Relaxed surfaces of KC2O3N10H3 (P21/c)

Miller indices refer to the conventional cell with roughly a = 6.3 Å, b = 18.2 Å, c = 7.8 Å, beta = 95.5°. A slab's termination, or an adsorbate's site, needn't be the most stable one. Unless it was free, the lattice is the bulk crystal's, which may come from another functional.

A (120) slab (24 C, 36 H, 12 K, 120 N and 36 O atoms), relaxed in r2SCAN with the first 152 atoms held:
228
Lattice="7.8784 0 0 1.0277 22.1545 0 0 0 35.1923" pbc="T T F"
N 6.292 8.998 12.516
N 2.353 9.059 12.558
H 1.311 6.311 12.68
N 6.346 18.175 12.876
N 4.871 5.549 13.032
H 5.557 7.536 12.958
N 6.824 11.065 12.953
C 6.811 19.426 13.019
N 7.687 21.401 12.951
O 0.917 5.505 13.051
N 3.292 11.74 13.121
N 2.542 18.591 13.067
N 1.394 16.503 13.169
O 3.785 12.869 13.27
K 6.433 13.967 13.336
C 2.872 19.897 13.344
K 1.98 2.956 13.382
N 4.982 6.788 13.443
N 6.186 10.04 13.363
C 1.723 17.684 13.723
O 2.396 0.249 13.837
H 0.424 5.79 13.836
N 4.087 4.932 13.885
O 2.571 11.223 13.987
O 4.564 15.927 14.001
N 8.488 15.925 14.049
H 5.057 16.762 13.989
H 1.618 9.166 14.082
N 6.481 20.148 14.141
N 7.049 21.382 14.056
O 7.21 3.408 14.385
N 4.301 7.053 14.548
N 2.406 20.475 14.462
N 2.703 21.778 14.627
C 3.758 5.869 14.792
H 4.17 15.866 14.886
N 1.18 17.876 14.917
N 1.042 8.978 14.954
N 8.24 7.85 15.098
H 5.25 9.86 15.129
N 8.378 16.749 15.061
C 5.662 19.857 15.223
N 6.717 3.948 15.387
N 5.119 18.673 15.466
O 1.182 0.164 15.63
N 7.014 5.251 15.553
N 2.939 5.578 15.873
H 7.802 16.561 15.932
N 2.371 4.344 15.959
H 4.363 8.964 16.026
N 0.932 9.802 15.966
O 4.856 9.799 16.014
O 6.849 14.503 16.028
N 5.333 20.794 16.129
O 5.996 3.323 16.178
H 1.117 19.936 16.179
C 7.697 8.043 16.291
K 6.412 0.616 16.633
N 4.438 18.939 16.572
C 6.548 5.829 16.671
K 2.987 11.759 16.678
O 5.635 12.858 16.745
N 3.234 15.687 16.651
N 8.026 9.223 16.845
N 6.878 7.135 16.948
N 6.128 13.986 16.893
C 2.609 6.301 16.996
N 4.549 20.177 16.983
O 8.503 20.221 16.963
N 1.733 4.325 17.063
N 3.074 7.551 17.139
N 2.596 14.661 17.061
H 3.863 18.191 17.057
H 8.109 19.416 17.334
N 3.128 16.728 17.499
N 7.067 16.667 17.457
N 5.778 5.426 17.694
N 1.839 5.487 17.736
H 0.797 2.739 17.858
H 5.043 3.964 18.135
N 6.31 7.493 18.131
N 5.832 14.603 18.053
N 7.173 17.829 18.129
O 0.403 1.933 18.229
N 4.357 1.977 18.209
N 2.028 15.019 18.245
C 6.297 15.854 18.196
N 2.778 8.168 18.299
N 0.88 12.931 18.347
O 3.271 9.297 18.448
N 5.673 6.468 18.541
K 5.919 10.395 18.514
C 2.358 16.325 18.521
N 4.468 3.216 18.62
K 2.494 21.539 18.56
C 1.209 14.112 18.901
H 7.789 2.218 19.014
O 2.91 18.832 19.014
N 3.573 1.36 19.063
O 2.057 7.651 19.164
O 4.05 12.355 19.179
N 7.974 12.353 19.227
H 4.543 13.19 19.167
N 6.535 17.81 19.233
H 1.104 5.594 19.26
N 5.968 16.576 19.319
N 1.893 16.903 19.64
O 7.724 21.991 19.563
N 3.787 3.481 19.726
N 2.189 18.206 19.805
C 3.244 2.297 19.97
N 0.529 5.406 20.131
H 3.656 12.294 20.064
N 0.666 14.304 20.094
N 7.864 13.177 20.239
N 7.726 4.278 20.276
H 4.736 6.288 20.306
C 5.148 16.285 20.4
N 6.203 0.376 20.565
N 4.605 15.101 20.644
N 6.5 1.679 20.73
O 1.696 18.746 20.807
N 1.857 0.772 21.137
N 2.425 2.006 21.051
N 0.418 6.23 21.143
H 7.288 12.989 21.11
H 3.849 5.392 21.203
O 4.342 6.227 21.191
O 6.335 10.931 21.206
N 4.819 17.222 21.307
H 8.482 16.364 21.356
O 6.51 21.905 21.356
C 7.183 4.471 21.469
N 3.924 15.367 21.75
C 6.035 2.257 21.849
N 2.72 12.115 21.829
K 6.926 19.198 21.81
K 2.473 8.187 21.856
O 5.122 9.286 21.922
N 7.512 5.651 22.023
N 6.364 3.563 22.125
N 5.615 10.414 22.071
O 7.989 16.649 22.141
N 1.219 0.753 22.241
C 2.095 2.729 22.174
N 2.082 11.089 22.239
H 3.349 14.619 22.235
N 4.035 16.605 22.161
N 2.561 3.979 22.317
H 7.595 15.844 22.512
N 6.553 13.095 22.634
N 2.614 13.156 22.676
N 5.42 8.991 7.872
H 6.569 10.662 8.141
N 5.74 10.149 8.412
N 4.496 8.476 8.635
H 1.44 13.027 8.657
O 7.952 6.904 9.379
N 5.092 10.44 9.534
C 4.324 9.366 9.64
N 1.1 12.725 9.558
N 8.253 11.624 9.714
H 5.528 13.061 9.938
N 7.353 7.467 10.284
N 7.59 8.798 10.418
N 3.468 9.114 10.703
N 1.356 13.387 10.666
N 2.918 7.871 10.816
O 5.167 13.282 10.798
O 7.433 17.963 10.896
O 6.566 6.863 11.045
C 8.09 11.642 11.033
H 0.559 1.051 11.143
H 4.69 12.473 11.07
C 7.073 9.384 11.495
N 3.734 19.282 11.466
K 6.889 4.181 11.602
N 0.792 12.71 11.627
K 3.569 15.51 11.585
O 6.181 16.359 11.657
O 7.929 1.56 11.783
C 3.126 9.859 11.814
N 7.382 10.705 11.758
N 6.687 17.513 11.752
N 2.271 7.876 11.91
N 3.102 18.246 11.872
N 3.582 11.119 11.954
H 7.467 0.84 12.279
N 7.587 20.238 12.27
N 3.63 20.318 12.318
N 5.276 1.837 22.874
N 1.319 1.917 22.922
H 1.44 21.314 22.913
N 5.325 11.036 23.238
N 5.804 3.908 23.321
N 6.635 14.279 23.283
N 2.219 4.642 23.441
N 1.524 11.449 23.434
C 5.78 12.296 23.378
O 0.977 20.594 23.409
O 2.725 5.796 23.535
K 5.337 6.644 23.607
N 8.114 9.444 23.565
K 2.018 17.973 23.59
N 5.173 2.872 23.726
C 1.833 12.771 23.697
H 8.347 21.103 24.049
H 4.216 9.682 24.122
O 2.34 15.292 24.147
C 0.816 10.513 24.159
O 1.473 4.191 24.297
O 3.74 8.872 24.394
N 5.988 14.283 24.377
N 7.55 8.767 24.527
N 5.438 13.04 24.489
N 1.316 13.356 24.774
N 1.553 14.687 24.908
H 3.378 9.093 25.254
N 0.653 10.53 25.478
N 7.806 9.43 25.634
C 4.582 12.789 25.553
N 3.814 11.715 25.658
O 0.954 15.251 25.813
H 7.466 9.127 26.535
N 4.41 13.678 26.557
N 3.166 12.005 26.781
H 2.337 11.492 27.051
N 3.486 13.164 27.32

A (112) slab (32 C, 48 H, 16 K, 160 N and 48 O atoms), relaxed in r2SCAN with the first 100 atoms held:
304
Lattice="15.414 0 0 5.4309 18.5172 0 0 0 27.8367" pbc="T T F"
H 7.544 6.048 11.575
N 6.539 6.382 11.64
N 11.014 6.456 11.603
H 13.162 6.969 11.753
H 14.692 7.193 11.796
N 4.864 7.623 11.95
N 10.35 7.586 11.911
O 9.112 7.652 11.916
N 6.177 7.595 11.976
O 13.841 7.618 11.992
K 0.086 0.283 12.083
O 11.058 8.566 12.188
O 15.218 10.509 12.482
K 5.345 0.276 12.588
N 4.685 11.481 12.694
N 5.997 11.452 12.721
O 12.434 11.458 12.678
O 17.164 11.423 12.755
N 15.926 11.489 12.759
H 11.584 11.883 12.874
H 13.114 12.107 12.917
N 4.323 12.694 13.03
N 8.654 12.097 13.059
N 15.262 12.62 13.067
C 6.362 12.694 13.087
H 18.732 13.028 13.096
N 9.774 12.701 13.155
N 7.697 13.052 13.21
N 5.336 13.507 13.292
C 16.014 13.707 13.297
N 17.333 13.951 13.35
N 9.626 14.023 13.363
C 8.307 14.271 13.396
H 11.025 14.978 13.44
N 13.043 14.46 13.46
N 15.404 14.915 13.538
N 12.03 15.314 13.492
C 14.069 15.294 13.545
N 17.481 15.264 13.607
N 7.555 15.371 13.552
H 5.407 15.904 13.587
H 19.291 16.129 13.623
N 8.219 16.538 13.649
N 12.392 16.569 13.591
N 13.704 16.586 13.626
O 20.141 16.595 13.584
K 7.793 9.342 13.68
N 16.361 15.864 13.724
O 9.457 16.602 13.668
O 7.511 17.554 13.724
O 13.334 0.963 14.113
N 4.483 2.653 14.113
N 7.14 1.931 14.211
N 8.453 1.948 14.246
O 11.388 1.915 14.169
N 12.626 1.979 14.187
H 1.554 2.388 14.214
N 3.364 3.253 14.23
K 13.052 9.176 14.157
O 0.704 1.922 14.253
H 15.438 2.613 14.25
N 13.29 3.146 14.285
C 6.776 3.223 14.292
N 8.815 3.203 14.344
N 5.441 3.602 14.298
H 9.82 3.54 14.397
N 7.802 4.057 14.376
C 12.538 4.246 14.441
N 11.219 4.494 14.474
N 3.512 4.567 14.487
C 4.831 4.81 14.54
N 15.509 5.011 14.544
N 13.148 5.465 14.627
H 2.113 5.49 14.741
N 11.071 5.816 14.682
C 14.483 5.823 14.75
N 16.522 5.823 14.806
N 5.583 5.898 14.77
N 12.19 6.42 14.777
H 7.731 6.41 14.92
H 9.261 6.634 14.962
N 4.919 7.028 15.078
N 16.16 7.037 15.143
O 3.681 7.094 15.082
N 14.847 7.065 15.116
O 8.411 7.059 15.158
K 15.5 18.242 15.249
O 5.627 8.008 15.355
O 9.787 9.951 15.648
O 7.003 10.9 15.845
K 20.759 18.234 15.754
N 10.495 10.931 15.925
O 11.733 10.865 15.921
N 14.668 10.922 15.86
N 15.981 10.894 15.887
H 6.153 11.325 16.041
H 7.683 11.548 16.083
N 9.831 12.061 16.233
N 14.306 12.135 16.197
H 13.301 12.469 16.262
N 15.158 3.677 7.468
O 6.674 2.891 7.609
N 14.04 4.276 7.599
N 3.057 5.046 7.671
H 12.276 3.402 7.798
C 2.034 4.212 7.807
N 4.073 4.206 7.764
H 5.072 4.542 7.77
N 16.113 4.599 7.78
N 7.872 2.929 7.935
N 3.715 2.953 7.939
H 10.744 3.562 7.909
N 6.52 5.473 7.934
N 2.404 2.929 7.972
N 8.564 4.079 8.023
C 7.835 5.203 7.998
N 14.187 5.561 7.984
N 10.823 6.022 7.992
O 11.471 2.955 8.104
C 15.502 5.786 8.113
N 6.378 6.798 8.08
O 8.505 1.894 8.193
N 8.456 6.419 8.156
H 12.847 6.477 8.23
N 7.501 7.394 8.216
C 9.787 6.775 8.323
N 11.829 6.812 8.338
N 16.238 6.829 8.529
H 4.45 7.507 8.503
O 14.336 8.065 8.625
H 2.919 7.377 8.659
N 10.138 7.965 8.844
N 11.456 7.962 8.841
N 15.551 7.935 8.863
K 5.427 0.886 9.019
O 3.703 7.798 9.041
O 16.196 8.832 9.419
K 10.678 0.911 9.548
O 7.2 12.095 9.479
O 5.329 11.023 9.647
O 17.828 12.011 9.576
N 10.048 11.976 9.729
N 11.36 11.951 9.734
N 5.965 12.08 9.679
H 16.985 12.476 9.661
H 18.508 12.685 9.706
N 14.027 12.652 9.84
K 8.097 9.655 9.893
N 5.273 13.198 9.939
N 9.691 13.229 9.896
C 11.73 13.232 9.916
N 15.144 13.259 9.931
H 8.693 13.58 9.943
N 13.065 13.606 9.978
N 10.708 14.066 10.021
C 6.004 14.312 10.105
N 14.992 14.582 10.124
N 7.319 14.571 10.177
C 13.673 14.826 10.157
N 18.437 15.038 10.232
H 16.414 15.53 10.203
N 17.415 15.877 10.247
N 5.378 15.518 10.309
N 12.92 15.926 10.331
C 19.452 15.884 10.308
H 10.752 16.459 10.345
N 17.762 17.141 10.329
O 14.818 17.166 10.303
N 7.45 15.887 10.42
H 9.232 16.738 10.394
N 13.582 17.091 10.406
O 10.1 17.175 10.377
N 19.074 17.174 10.369
K 13.319 9.853 10.455
N 6.323 16.479 10.502
O 12.883 18.103 10.576
K 3.003 9.733 10.803
O 3.374 1.516 10.942
N 2.661 2.531 11.044
N 9.915 3.201 11.035
O 1.427 2.454 11.093
O 6.145 2.504 11.069
N 12.579 2.489 11.088
N 13.892 2.513 11.098
H 7.001 2.962 11.077
H 5.469 3.2 11.082
N 3.319 3.701 11.103
N 8.795 3.802 11.139
C 12.211 3.78 11.155
N 14.251 3.771 11.168
H 15.262 4.112 11.219
N 10.872 4.153 11.179
N 13.234 4.619 11.208
C 2.561 4.796 11.287
N 16.656 5.032 11.337
N 8.944 5.122 11.351
C 10.261 5.364 11.39
N 5.525 5.566 11.396
N 3.164 6.013 11.5
N 16.501 6.349 11.578
C 4.497 6.379 11.6
N 2.202 6.957 11.682
N 18.643 11.56 16.155
C 16.348 12.138 16.236
N 4.343 12.168 16.258
N 17.681 12.505 16.336
N 15.32 12.951 16.441
C 10.583 13.153 16.447
N 11.901 13.395 16.486
N 4.188 13.486 16.5
C 18.284 13.721 16.55
N 7.611 13.898 16.629
H 5.583 14.405 16.617
N 9.973 14.364 16.657
N 6.593 14.746 16.669
C 8.634 14.737 16.682
N 12.05 14.715 16.698
N 17.526 14.816 16.734
N 6.953 16.004 16.738
N 8.266 16.028 16.748
O 19.418 16.063 16.743
N 10.93 15.316 16.801
H 15.376 15.317 16.754
H 13.843 15.556 16.76
O 14.7 16.013 16.768
N 18.184 15.986 16.793
O 17.471 17.001 16.895
K 17.842 8.784 17.034
O 7.962 0.414 17.261
N 14.522 2.039 17.335
N 7.263 1.426 17.431
H 11.613 1.779 17.442
N 13.395 2.63 17.417
K 7.526 8.664 17.382
N 1.771 1.343 17.467
O 10.745 1.342 17.459
N 3.083 1.376 17.508
O 6.027 1.351 17.533
H 10.093 2.059 17.492
C 1.393 2.633 17.529
N 7.924 2.591 17.505
N 15.467 2.999 17.528
N 3.43 2.64 17.59
H 4.431 2.987 17.634
N 2.408 3.48 17.605
C 7.172 3.692 17.68
N 5.853 3.935 17.712
N 13.525 3.946 17.66
C 14.841 4.205 17.732
N 10.137 4.451 17.815
N 7.78 4.911 17.858
H 12.152 4.938 17.894
N 5.701 5.259 17.906
C 9.115 5.286 17.921
N 11.154 5.288 17.941
N 15.572 5.319 17.898
K 12.748 8.863 17.944
N 6.818 5.866 17.996
H 2.337 5.833 18.13
N 10.797 6.541 18.108
N 9.485 6.567 18.103
H 3.86 6.042 18.176
N 14.88 6.437 18.157
O 15.516 7.494 18.19
O 3.017 6.506 18.261
K 10.167 17.606 18.289
O 13.645 6.422 18.358
O 4.649 9.685 18.417
O 17.142 10.719 18.796
K 15.417 17.631 18.818
N 5.294 10.582 18.974
N 9.389 10.555 18.996
N 10.707 10.552 18.993
O 6.509 10.452 19.212
H 17.926 11.14 19.178
H 16.395 11.01 19.333
N 4.607 11.688 19.308
N 9.016 11.705 19.498
C 11.058 11.742 19.513
N 13.344 11.123 19.621
H 7.998 12.04 19.607
O 12.34 16.623 19.644
N 12.389 12.098 19.681
C 5.343 12.731 19.724
O 9.374 15.563 19.732
N 14.467 11.719 19.757
N 10.022 12.495 19.845
C 13.01 13.314 19.839
N 12.281 14.438 19.814
N 6.658 12.956 19.853
N 14.325 13.044 19.903
H 10.101 14.956 19.927
N 12.972 15.589 19.902
N 17.13 15.564 19.898
N 18.441 15.588 19.865
C 18.811 14.305 20.029
H 8.569 15.116 20.039
N 4.732 13.918 20.056
H 15.773 13.975 20.067
N 16.772 14.311 20.073
N 17.788 13.472 20.166
N 6.805 14.241 20.238
O 14.17 15.626 20.228
N 5.687 14.84 20.368

A (012) slab (24 C, 36 H, 12 K, 120 N and 36 O atoms), relaxed in r2SCAN with the first 132 atoms held:
228
Lattice="6.3113 0 0 -0.6414 37.3076 0 0 0 30.8684" pbc="T T F"
O 2.779 17.147 12.047
K 4.65 19.192 12.19
H 6.076 7.188 12.447
N 2.85 14.567 12.385
N 2.529 33.149 12.4
N 1.675 35.152 12.443
H 0.759 21.685 12.542
N 5.206 26.554 12.532
N 0.702 3.889 12.602
N 2.964 13.239 12.572
N 1.718 17.216 12.683
N 5.881 24.446 12.822
N 0.329 2.681 12.944
O 1.161 18.301 12.909
N 6.201 4.846 13.026
O 4.188 8.999 13.021
C 1.72 14.954 12.997
O -0.034 21.312 12.961
C 4.966 25.362 13.106
C 1.399 33.048 13.118
N 0.86 34.313 13.138
N 1.996 12.759 13.248
N 1.092 16.128 13.17
O 2.458 30.659 13.154
K 0.699 10.107 13.31
H 5.755 22.073 13.259
N 1.181 13.81 13.536
N 5.527 2.804 13.629
C 5.287 4.127 13.662
N 4.258 6.91 13.678
N 3.631 8.103 13.674
N 1.397 30.858 13.762
N 0.771 32.05 13.758
C -0.259 34.833 13.774
N -0.499 36.156 13.807
N 3.848 25.15 13.899
K 4.329 28.854 14.126
H 5.584 16.888 14.177
N 3.033 26.201 14.187
N 4.168 4.647 14.297
C 3.629 5.912 14.318
O 2.57 8.301 14.282
C 0.062 13.598 14.33
N 3.937 22.833 14.266
C 3.309 24.006 14.439
O 0.84 29.962 14.415
N 5.138 34.115 14.41
O 5.062 17.648 14.475
O 3.867 20.659 14.527
N 4.699 36.28 14.492
N 5.459 14.514 14.613
N 3.31 21.744 14.753
N 4.326 35.072 14.834
N -0.178 12.406 14.904
H 4.269 17.275 14.894
N 2.064 25.721 14.864
N 3.354 3.808 14.992
N 2.5 5.811 15.036
H 5.264 31.772 14.988
N 2.179 24.393 15.051
K 0.378 19.768 15.246
N 2.385 4.523 15.412
N 4.647 13.817 15.394
O 2.249 21.814 15.389
H 3.458 34.846 15.401
H 1.249 6.877 15.456
H 0.438 26.727 15.473
N 5.02 12.575 15.579
O 4.741 31.202 15.573
N 0.008 8.558 15.695
O -0.354 27.239 15.701
H 3.779 14.256 15.818
H 3.949 31.714 15.801
N 0.381 7.316 15.88
N 2.644 16.609 15.862
H 0.929 23.595 15.873
O 2.138 36.627 15.885
K 4.65 1.365 16.028
N 2.529 15.322 16.238
N 2.208 34.048 16.223
N 1.675 17.325 16.282
H 5.434 26.669 16.286
H 0.759 3.858 16.38
N 5.206 8.727 16.37
N 0.061 23.369 16.44
N 2.323 32.719 16.41
N 1.076 36.696 16.521
O 1.161 0.474 16.747
N 5.881 6.619 16.661
O -0.034 3.485 16.799
N -0.312 22.161 16.782
C 1.078 34.435 16.835
C 4.966 7.535 16.944
N 5.56 24.326 16.864
O 3.547 28.479 16.859
O 2.458 12.832 16.992
C 1.399 15.221 16.956
N 0.86 16.486 16.977
N 0.45 35.608 17.008
H 5.755 4.245 17.097
K 0.058 29.587 17.148
N 1.354 32.239 17.087
N 0.539 33.29 17.375
N 4.886 22.285 17.467
C 4.646 23.608 17.5
N 3.616 26.39 17.516
N 2.99 27.583 17.512
N 1.397 13.03 17.6
N 0.771 14.223 17.596
C -0.259 17.005 17.612
N 5.812 18.328 17.645
N 3.848 7.323 17.738
N 3.033 8.374 18.026
K 4.329 11.026 17.964
H 4.943 36.368 18.015
N 3.937 5.005 18.104
N 3.527 24.127 18.136
O 1.928 27.781 18.12
N 5.138 16.287 18.248
C 2.988 25.392 18.156
C 5.732 33.078 18.168
C 3.309 6.178 18.277
O 0.84 12.134 18.253
N 4.699 18.452 18.33
O 4.421 37.128 18.313
O 3.867 2.831 18.365
N 4.818 33.994 18.452
N 3.31 3.917 18.591
N 2.064 7.894 18.702
N 4.326 17.244 18.672
N 5.492 31.886 18.742
H 3.628 36.755 18.732
H 1.63 5.101 7.448
O 1.729 35.768 7.423
O 5.902 1.74 7.801
H 0.417 1.281 8.002
N 0.899 5.543 7.987
N 0.69 6.844 7.961
N 3.357 14.832 8.246
K 4.115 36.525 8.297
N 1.037 35.771 8.45
H 5.817 2.425 8.477
N 2.842 33.556 8.471
N 3.195 13.542 8.622
N 3.243 32.276 8.65
N 0.042 4.846 8.72
N 5.957 7.051 8.717
N 2.412 15.589 8.657
O 0.454 36.838 8.821
C 1.629 33.642 9.002
C 5.586 5.829 9.163
N 0.817 34.714 9.214
C 2.063 13.495 9.318
N 1.553 14.777 9.345
N 2.365 31.571 9.258
O 3.069 11.061 9.451
N 1.311 32.406 9.507
N 4.475 5.65 9.972
N 1.983 11.309 9.989
N 1.395 12.499 9.962
C 0.448 15.339 9.963
N 0.25 16.674 10.019
N 4.521 3.329 10.317
N 3.703 6.724 10.307
K 5.083 9.544 10.261
C 0.238 31.948 10.268
H 5.391 34.886 10.434
C 3.91 4.51 10.501
O 4.444 1.158 10.583
O 1.36 10.405 10.618
N 5.805 14.645 10.571
N 3.842 2.237 10.703
N 5.435 16.821 10.678
N 0.114 30.665 10.661
N 5.574 32.73 10.715
O 4.821 35.616 10.729
N 2.738 6.259 10.998
N 5.014 15.616 10.988
O 2.676 2.291 11.132
N 2.81 4.919 11.15
H 5.968 12.294 11.167
H 4.07 35.179 11.17
K 0.816 0.279 11.425
N 5.325 30.633 11.376
N 4.845 31.855 11.391
H 4.134 15.412 11.509
H 1.075 7.289 11.627
H 1.205 24.788 11.621
O 0.259 7.763 11.846
O 5.438 11.797 11.816
H 3.95 32.125 11.847
H 4.62 12.304 11.931
N 0.003 26.414 11.859
H 1.555 4.114 12.017
N 0.373 25.166 12.047
N 2.638 34.431 12.028
N 2.699 23.289 18.831
N 2.178 6.564 18.887
H 5.51 13.902 18.859
N 1.856 25.312 18.864
K 0.219 2.163 19.114
O 2.236 3.975 19.203
H 0.45 8.831 19.242
H 3.503 17.074 19.23
N 1.734 24.022 19.242
N 4.016 33.276 19.229
O 5.951 9.33 19.441
N 4.387 32.029 19.419
O 4.971 13.405 19.5
H 4.226 13.974 19.698
H 3.19 33.658 19.665
H 0.867 5.824 19.776
H 5.45 8.772 20.061
N -0.015 5.635 20.311
N 5.888 4.439 20.663
N 5.496 6.61 20.705
O 3.719 10.862 20.694
K 0.009 11.471 20.957
N 4.765 4.592 21.324
C 4.553 5.924 21.341
N 3.637 8.764 21.331
N 3.109 9.976 21.364
N 3.441 6.492 21.942
C 2.945 7.778 21.965
O 2.088 10.274 22.002
N 2.55 5.684 22.591
N 1.788 7.739 22.619
N 1.598 6.447 22.974
